Relaxed crystal structures

Cs2Ni3Se4 (Fmmm), relaxed in r2SCAN:
{"group": "Fmmm", "cell": {"a": 6.194, "b": 10.562, "c": 14.969}, "sites": [["Cs", "8i", 0, 0, 0.3411], ["Ni", "4a", 0, 0, 0], ["Ni", "8e", 0.25, 0.25, 0], ["Se", "16m", 0, 0.1674, 0.101]]}

Cs2Pt3Se4 (Fmmm), relaxed in r2SCAN:
{"group": "Fmmm", "cell": {"a": 6.68, "b": 11.42, "c": 14.127}, "sites": [["Cs", "8i", 0, 0, 0.3529], ["Pt", "4a", 0, 0, 0], ["Pt", "8e", 0.25, 0.25, 0], ["Se", "16m", 0, 0.1676, 0.111]]}

K2Ni3Te4 (Fmmm), relaxed in r2SCAN:
{"group": "Fmmm", "cell": {"a": 6.421, "b": 11.347, "c": 13.896}, "sites": [["K", "8i", 0, 0, 0.3598], ["Ni", "4a", 0, 0, 0], ["Ni", "8e", 0.25, 0.25, 0], ["Te", "16m", 0, 0.1641, 0.119]]}

Na2Pt3S4 (Fmmm), relaxed in r2SCAN:
{"group": "Fmmm", "cell": {"a": 5.968, "b": 11.376, "c": 11.179}, "sites": [["Na", "8i", 0, 0, 0.3505], ["Pt", "4a", 0, 0, 0], ["Pt", "8e", 0.25, 0.25, 0], ["S", "16m", 0, 0.1576, 0.1341]]}

K2Ni3Te4 (R-3m), relaxed in r2SCAN:
{"group": "R-3m", "cell": {"a": 6.472, "c": 22.185}, "sites": [["K", "6c", 0, 0, 0.0894], ["Ni", "9e", 0.5, 0, 0], ["Te", "6c", 0, 0, 0.2587], ["Te", "6c", 0, 0, 0.408]]}

Li2Pt3S4 (Immm), relaxed in r2SCAN:
{"group": "Immm", "cell": {"a": 3.478, "b": 3.655, "c": 24.228}, "sites": [["Li", "4i", 0, 0, 0.2934], ["Pt", "2d", 0, 0.5, 0], ["Pt", "4j", 0.5, 0, 0.1232], ["S", "4i", 0, 0, 0.0611], ["S", "4i", 0, 0, 0.1895]]}

Na2Pd3S4 (Immm), relaxed in r2SCAN:
{"group": "Immm", "cell": {"a": 3.544, "b": 3.86, "c": 25.337}, "sites": [["Na", "4i", 0, 0, 0.294], ["Pd", "2d", 0, 0.5, 0], ["Pd", "4j", 0.5, 0, 0.1153], ["S", "4i", 0, 0, 0.0565], ["S", "4i", 0, 0, 0.1787]]}
